Relaxed structures: Fddd TiSi2(111) on Fm-3m Na2Te(111)

4 cells of TiSi2(111) on 4 of Na2Te(111), with [10-1] along [10-1]; the film is strained by +4.7% and −4.1% in the plane and +0.0% along its normal. The learned potential PET-MAD placed the film on the substrate, for up to three pairs of terminations. DFT then relaxed up to 6 Å on each side of the interface, with the rest of the substrate held and the rest of the film rigid, and the same atoms of each slab alone.

The interface (40 Na, 64 Si, 20 Te and 32 Ti atoms), relaxed in r2SCAN+rVV10:
156
Lattice="5.1078 0 0 0 17.6938 0 0 0 48" pbc="T T F"
Na 2.556 1.477 6.689
Na 0.002 5.901 6.689
Na 2.556 10.324 6.689
Na 0.002 14.748 6.689
Te 0.004 2.951 7.558
Te 2.558 7.375 7.558
Te 0.004 11.798 7.558
Te 2.558 16.222 7.558
Na 0.007 0.006 8.659
Na 2.561 4.429 8.659
Na 0.007 8.853 8.659
Na 2.561 13.276 8.659
Na 5.103 2.945 10.721
Na 2.549 7.369 10.721
Na 5.103 11.792 10.721
Na 2.549 16.216 10.721
Te 0 0 11.77
Te 2.554 4.423 11.77
Te 0 8.847 11.77
Te 2.554 13.27 11.77
Na 2.554 1.474 12.812
Na 0 5.898 12.812
Na 2.554 10.321 12.812
Na 0 14.745 12.812
Na 0 0 14.898
Na 2.554 4.423 14.898
Na 0 8.847 14.898
Na 2.554 13.27 14.898
Te 2.554 1.474 15.94
Te 0 5.898 15.94
Te 2.554 10.321 15.94
Te 0 14.745 15.94
Na 0 2.949 16.983
Na 2.554 7.372 16.983
Na 0 11.796 16.983
Na 2.554 16.219 16.983
Na 2.554 1.474 19.068
Na 0 5.898 19.068
Na 2.554 10.321 19.068
Na 0 14.745 19.068
Te 0 2.949 20.111
Te 2.554 7.372 20.111
Te 0 11.796 20.111
Te 2.554 16.219 20.111
Na 2.576 4.408 21.119
Na 0.001 8.852 21.105
Na 5.104 17.68 21.13
Na 2.53 13.28 21.156
Na 0.084 2.935 23.211
Na 2.565 7.346 23.22
Na 2.533 16.235 23.239
Na 5.022 11.786 23.277
Te 0.009 0.015 24.177
Te 2.69 4.449 24.271
Te 5.073 8.802 24.277
Te 2.439 13.222 24.325
Na 2.578 1.531 25.109
Na 4.972 14.847 25.342
Na 0.202 5.853 25.379
Na 2.486 10.204 25.47
Si 3.604 4.178 27.265
Si 0.003 8.572 27.267
Si 1.55 12.963 27.301
Si 2.52 17.4 27.416
Si 0.301 2.54 28.101
Si 1.649 6.908 28.128
Si 3.022 11.291 28.192
Si 4.204 15.766 28.175
Ti 2.855 2.002 28.425
Ti 4.199 6.394 28.412
Ti 0.43 10.806 28.399
Ti 1.608 15.232 28.418
Ti 0.333 0.142 29.245
Ti 2.945 8.948 29.22
Ti 4.178 13.399 29.208
Ti 1.635 4.542 29.262
Si 4.191 4.047 29.699
Si 0.388 8.449 29.716
Si 1.613 12.873 29.744
Si 2.883 17.337 29.766
Si 1.563 2.17 30.594
Si 2.869 6.587 30.584
Si 4.165 11.01 30.574
Si 0.289 15.438 30.585
Si 4.114 1.725 30.822
Si 0.307 6.134 30.828
Si 1.611 10.546 30.817
Si 2.856 14.976 30.812
Si 2.798 4.285 31.78
Si 4.08 8.71 31.775
Si 0.233 13.134 31.786
Si 1.498 17.556 31.794
Ti 0.246 3.736 32.101
Ti 1.532 8.153 32.101
Ti 2.796 12.572 32.094
Ti 4.065 17.002 32.098
Ti 2.796 1.887 33.028
Ti 4.073 6.311 33.028
Ti 0.242 10.734 33.028
Ti 1.519 15.157 33.028
Si 0.251 1.314 33.347
Si 1.528 5.737 33.347
Si 2.805 10.161 33.347
Si 4.082 14.584 33.347
Si 4.053 3.929 34.295
Si 0.222 8.352 34.295
Si 1.499 12.776 34.295
Si 2.776 17.199 34.295
Si 1.464 3.476 34.544
Si 2.74 7.9 34.544
Si 4.017 12.323 34.544
Si 0.187 16.747 34.544
Si 3.993 1.663 35.487
Si 0.162 6.086 35.487
Si 1.44 10.51 35.487
Si 2.716 14.933 35.487
Ti 1.442 1.097 35.811
Ti 2.719 5.52 35.811
Ti 3.996 9.944 35.811
Ti 0.165 14.367 35.811
Ti 0.135 3.686 36.716
Ti 1.412 8.11 36.716
Ti 2.689 12.533 36.716
Ti 3.966 16.957 36.716
Si 2.72 3.094 37.029
Si 3.997 7.517 37.029
Si 0.166 11.941 37.029
Si 1.443 16.364 37.029
Si 0.052 1.304 38.011
Si 1.329 5.728 38.011
Si 2.606 10.151 38.011
Si 3.883 14.575 38.011
Si 2.607 0.834 38.249
Si 3.884 5.257 38.249
Si 0.053 9.681 38.249
Si 1.33 14.104 38.249
Si 1.297 3.413 39.021
Si 2.574 7.837 39.021
Si 3.851 12.26 39.021
Si 0.02 16.684 39.021
Ti 3.823 2.888 39.586
Ti 5.1 7.311 39.586
Ti 1.27 11.735 39.586
Ti 2.546 16.158 39.586
Ti 1.255 1.031 40.401
Ti 2.532 5.455 40.401
Ti 3.809 9.878 40.401
Ti 5.086 14.302 40.401
Si 3.761 0.585 40.721
Si 5.038 5.009 40.721
Si 1.207 9.432 40.721
Si 2.484 13.856 40.721
Si 1.522 3.315 41.37
Si 2.798 7.739 41.37
Si 4.075 12.162 41.37
Si 0.245 16.585 41.37

The strained slab of Fddd TiSi2(111) alone (64 Si and 32 Ti atoms), relaxed in r2SCAN+rVV10:
96
Lattice="5.1078 0 0 0 17.6938 0 0 0 28" pbc="T T F"
Si 3.871 4.123 6.991
Si 0.04 8.547 6.991
Si 1.315 12.971 6.991
Si 2.595 17.394 6.991
Si 0.38 2.444 7.704
Si 1.656 6.868 7.704
Si 2.932 11.292 7.705
Si 4.21 15.715 7.704
Ti 2.893 1.973 7.992
Ti 4.169 6.397 7.992
Ti 0.338 10.82 7.992
Ti 1.616 15.244 7.992
Ti 0.316 0.123 8.81
Ti 1.593 4.546 8.81
Ti 2.87 8.97 8.81
Ti 4.147 13.393 8.81
Si 4.134 4.052 9.346
Si 0.303 8.475 9.346
Si 1.581 12.899 9.346
Si 2.857 17.322 9.346
Si 1.541 2.172 10.158
Si 2.818 6.596 10.158
Si 4.095 11.019 10.158
Si 0.264 15.443 10.158
Si 4.102 1.717 10.399
Si 0.272 6.141 10.4
Si 1.548 10.564 10.4
Si 2.825 14.988 10.4
Si 2.74 4.298 11.374
Si 4.017 8.721 11.374
Si 0.186 13.145 11.374
Si 1.463 17.568 11.374
Ti 0.2 3.737 11.677
Ti 1.477 8.161 11.677
Ti 2.754 12.584 11.678
Ti 4.031 17.008 11.677
Ti 2.751 1.898 12.609
Ti 4.028 6.322 12.609
Ti 0.198 10.745 12.609
Ti 1.474 15.168 12.609
Si 0.206 1.325 12.928
Si 1.483 5.748 12.928
Si 2.76 10.172 12.928
Si 4.037 14.595 12.928
Si 4.009 3.94 13.875
Si 0.178 8.363 13.875
Si 1.455 12.787 13.875
Si 2.732 17.21 13.875
Si 1.419 3.487 14.124
Si 2.696 7.911 14.124
Si 3.973 12.334 14.124
Si 0.142 16.758 14.124
Si 3.949 1.674 15.067
Si 0.118 6.097 15.067
Si 1.395 10.521 15.067
Si 2.672 14.944 15.067
Ti 1.397 1.107 15.392
Ti 2.674 5.531 15.392
Ti 3.951 9.954 15.392
Ti 0.12 14.378 15.392
Ti 0.09 3.697 16.297
Ti 1.367 8.121 16.297
Ti 2.644 12.544 16.297
Ti 3.921 16.968 16.297
Si 2.676 3.105 16.61
Si 3.953 7.528 16.61
Si 0.122 11.952 16.61
Si 1.399 16.375 16.61
Si 0.008 1.315 17.591
Si 1.285 5.739 17.591
Si 2.562 10.162 17.591
Si 3.839 14.586 17.591
Si 2.562 0.845 17.829
Si 3.839 5.268 17.829
Si 0.008 9.692 17.829
Si 1.285 14.115 17.829
Si 1.253 3.424 18.601
Si 2.53 7.848 18.601
Si 3.807 12.271 18.601
Si 5.083 16.695 18.601
Ti 3.779 2.899 19.167
Ti 5.056 7.322 19.167
Ti 1.225 11.746 19.167
Ti 2.502 16.169 19.167
Ti 1.211 1.042 19.982
Ti 2.488 5.466 19.982
Ti 3.764 9.889 19.982
Ti 5.042 14.313 19.982
Si 3.716 0.596 20.301
Si 4.993 5.02 20.301
Si 1.163 9.443 20.301
Si 2.439 13.867 20.301
Si 1.477 3.326 20.95
Si 2.754 7.749 20.95
Si 4.031 12.173 20.95
Si 0.2 16.596 20.95
